Relaxed crystal structures

Hf3Zn2N (Fd-3m), relaxed in r2SCAN:
{"group": "Fd-3m", "origin": 2, "cell": {"a": 11.895}, "sites": [["Hf", "48f", 0.3072, 0.125, 0.125], ["Zn", "32e", 0.2972, 0.2972, 0.2972], ["N", "16c", 0, 0, 0]]}

Nb3Bi2N (I4/mmm), relaxed in r2SCAN:
{"group": "I4/mmm", "cell": {"a": 3.157, "c": 25.131}, "sites": [["N", "2a", 0, 0, 0], ["Nb", "2b", 0, 0, 0.5], ["Nb", "4e", 0, 0, 0.0816], ["Bi", "4e", 0, 0, 0.3296]]}

Nb3Pb2N (I4/mmm), relaxed in r2SCAN:
{"group": "I4/mmm", "cell": {"a": 3.074, "c": 26.279}, "sites": [["N", "2a", 0, 0, 0], ["Nb", "2b", 0, 0, 0.5], ["Nb", "4e", 0, 0, 0.0808], ["Pb", "4e", 0, 0, 0.3273]]}

Y3Si2N (P4/mbm), relaxed in r2SCAN:
{"group": "P4/mbm", "cell": {"a": 7.243, "c": 4.53}, "sites": [["Y", "2a", 0, 0, 0], ["Y", "4h", 0.1831, 0.6831, 0.5], ["Si", "4g", 0.3867, 0.8867, 0], ["N", "2b", 0, 0, 0.5]]}

Ti3In2N (R3m), relaxed in r2SCAN:
{"group": "R3m", "cell": {"a": 3.078, "c": 36.232}, "sites": [["N", "3a", 0, 0, 0], ["Ti", "3a", 0, 0, 0.6366], ["Ti", "3a", 0, 0, 0.3659], ["Ti", "3a", 0, 0, 0.7636], ["In", "3a", 0, 0, 0.4972], ["In", "3a", 0, 0, 0.238]]}

Ti2In2N (P-3m1), relaxed in r2SCAN:
{"group": "P-3m1", "cell": {"a": 3.132, "c": 9.533}, "sites": [["N", "1a", 0, 0, 0], ["Ti", "2d", "1/3", "2/3", 0.114], ["In", "2d", "1/3", "2/3", 0.6394]]}

Mg2Hf3N (R3m), relaxed in r2SCAN:
{"group": "R3m", "cell": {"a": 3.195, "c": 38.838}, "sites": [["N", "3a", 0, 0, 0], ["Hf", "3a", 0, 0, 0.6346], ["Hf", "3a", 0, 0, 0.3671], ["Hf", "3a", 0, 0, 0.7661], ["Mg", "3a", 0, 0, 0.5008], ["Mg", "3a", 0, 0, 0.2351]]}

HeHf18 (P-6m2), no spin, relaxed in r2SCAN:
{"group": "P-6m2", "cell": {"a": 9.644, "c": 5.082}, "sites": [["He", "1a", 0, 0, 0], ["Hf", "3j", 0.1196, 0.8804, 0], ["Hf", "3j", 0.4442, 0.5558, 0], ["Hf", "3j", 0.777, 0.223, 0], ["Hf", "3k", 0.2243, 0.7757, 0.5], ["Hf", "3k", 0.556, 0.444, 0.5], ["Hf", "3k", 0.8862, 0.1138, 0.5]]}

Sc3Hf2N (P63/mmc), relaxed in r2SCAN:
{"group": "P6_3/mmc", "cell": {"a": 3.236, "c": 26.381}, "sites": [["N", "2a", 0, 0, 0], ["Hf", "4f", "1/3", "2/3", 0.0483], ["Sc", "4f", "1/3", "2/3", 0.6483], ["Sc", "2c", "1/3", "2/3", 0.25]]}

Sc3Zr2N (P63/mmc), relaxed in r2SCAN:
{"group": "P6_3/mmc", "cell": {"a": 3.204, "c": 26.738}, "sites": [["N", "2a", 0, 0, 0], ["Sc", "4f", "1/3", "2/3", 0.0465], ["Zr", "4f", "1/3", "2/3", 0.652], ["Sc", "2c", "1/3", "2/3", 0.25]]}

Sc3Hf2N (R-3m), relaxed in r2SCAN:
{"group": "R-3m", "cell": {"a": 3.221, "c": 77.989}, "sites": [["Sc", "3a", 0, 0, 0], ["N", "6c", 0, 0, 0.3162], ["Sc", "6c", 0, 0, 0.3652], ["Sc", "6c", 0, 0, 0.2648], ["Hf", "6c", 0, 0, 0.4349], ["Hf", "6c", 0, 0, 0.2006], ["Sc", "3b", 0, 0, 0.5]]}

Y2Nb3N (P4/nmm), relaxed in r2SCAN:
{"group": "P4/nmm", "origin": 2, "cell": {"a": 3.429, "c": 38.989}, "sites": [["Y", "2c", 0.25, 0.25, 0.0308], ["Y", "2c", 0.25, 0.25, 0.9078], ["Y", "2c", 0.25, 0.25, 0.1576], ["Y", "2c", 0.25, 0.25, 0.7743], ["N", "2c", 0.25, 0.25, 0.968], ["N", "2c", 0.25, 0.25, 0.0967], ["Nb", "2c", 0.25, 0.25, 0.2805], ["Nb", "2c", 0.25, 0.25, 0.6839], ["Nb", "2c", 0.25, 0.25, 0.358], ["Nb", "2c", 0.25, 0.25, 0.6011], ["Nb", "2c", 0.25, 0.25, 0.4389], ["Nb", "2c", 0.25, 0.25, 0.5201]]}

Lu2Nb3N (P4/nmm), relaxed in r2SCAN:
{"group": "P4/nmm", "origin": 2, "cell": {"a": 3.355, "c": 38.499}, "sites": [["Lu", "2c", 0.25, 0.25, 0.03], ["Lu", "2c", 0.25, 0.25, 0.9102], ["Lu", "2c", 0.25, 0.25, 0.1531], ["Lu", "2c", 0.25, 0.25, 0.7815], ["N", "2c", 0.25, 0.25, 0.9689], ["N", "2c", 0.25, 0.25, 0.0936], ["Nb", "2c", 0.25, 0.25, 0.2711], ["Nb", "2c", 0.25, 0.25, 0.6906], ["Nb", "2c", 0.25, 0.25, 0.352], ["Nb", "2c", 0.25, 0.25, 0.6049], ["Nb", "2c", 0.25, 0.25, 0.4366], ["Nb", "2c", 0.25, 0.25, 0.521]]}

Lu2Nb3N (P4/nmm), relaxed in r2SCAN:
{"group": "P4/nmm", "origin": 2, "cell": {"a": 3.346, "c": 77.507}, "sites": [["Lu", "2c", 0.25, 0.25, 0.0151], ["Lu", "2c", 0.25, 0.25, 0.9546], ["Lu", "2c", 0.25, 0.25, 0.0757], ["Lu", "2c", 0.25, 0.25, 0.8942], ["Lu", "2c", 0.25, 0.25, 0.1378], ["Lu", "2c", 0.25, 0.25, 0.831], ["Lu", "2c", 0.25, 0.25, 0.2001], ["Lu", "2c", 0.25, 0.25, 0.7662], ["N", "2c", 0.25, 0.25, 0.9847], ["N", "2c", 0.25, 0.25, 0.046], ["N", "2c", 0.25, 0.25, 0.9232], ["N", "2c", 0.25, 0.25, 0.1079], ["Nb", "2c", 0.25, 0.25, 0.2601], ["Nb", "2c", 0.25, 0.25, 0.7209], ["Nb", "2c", 0.25, 0.25, 0.3003], ["Nb", "2c", 0.25, 0.25, 0.6783], ["Nb", "2c", 0.25, 0.25, 0.3424], ["Nb", "2c", 0.25, 0.25, 0.6365], ["Nb", "2c", 0.25, 0.25, 0.3845], ["Nb", "2c", 0.25, 0.25, 0.5946], ["Nb", "2c", 0.25, 0.25, 0.4265], ["Nb", "2c", 0.25, 0.25, 0.5525], ["Nb", "2c", 0.25, 0.25, 0.4685], ["Nb", "2c", 0.25, 0.25, 0.5105]]}
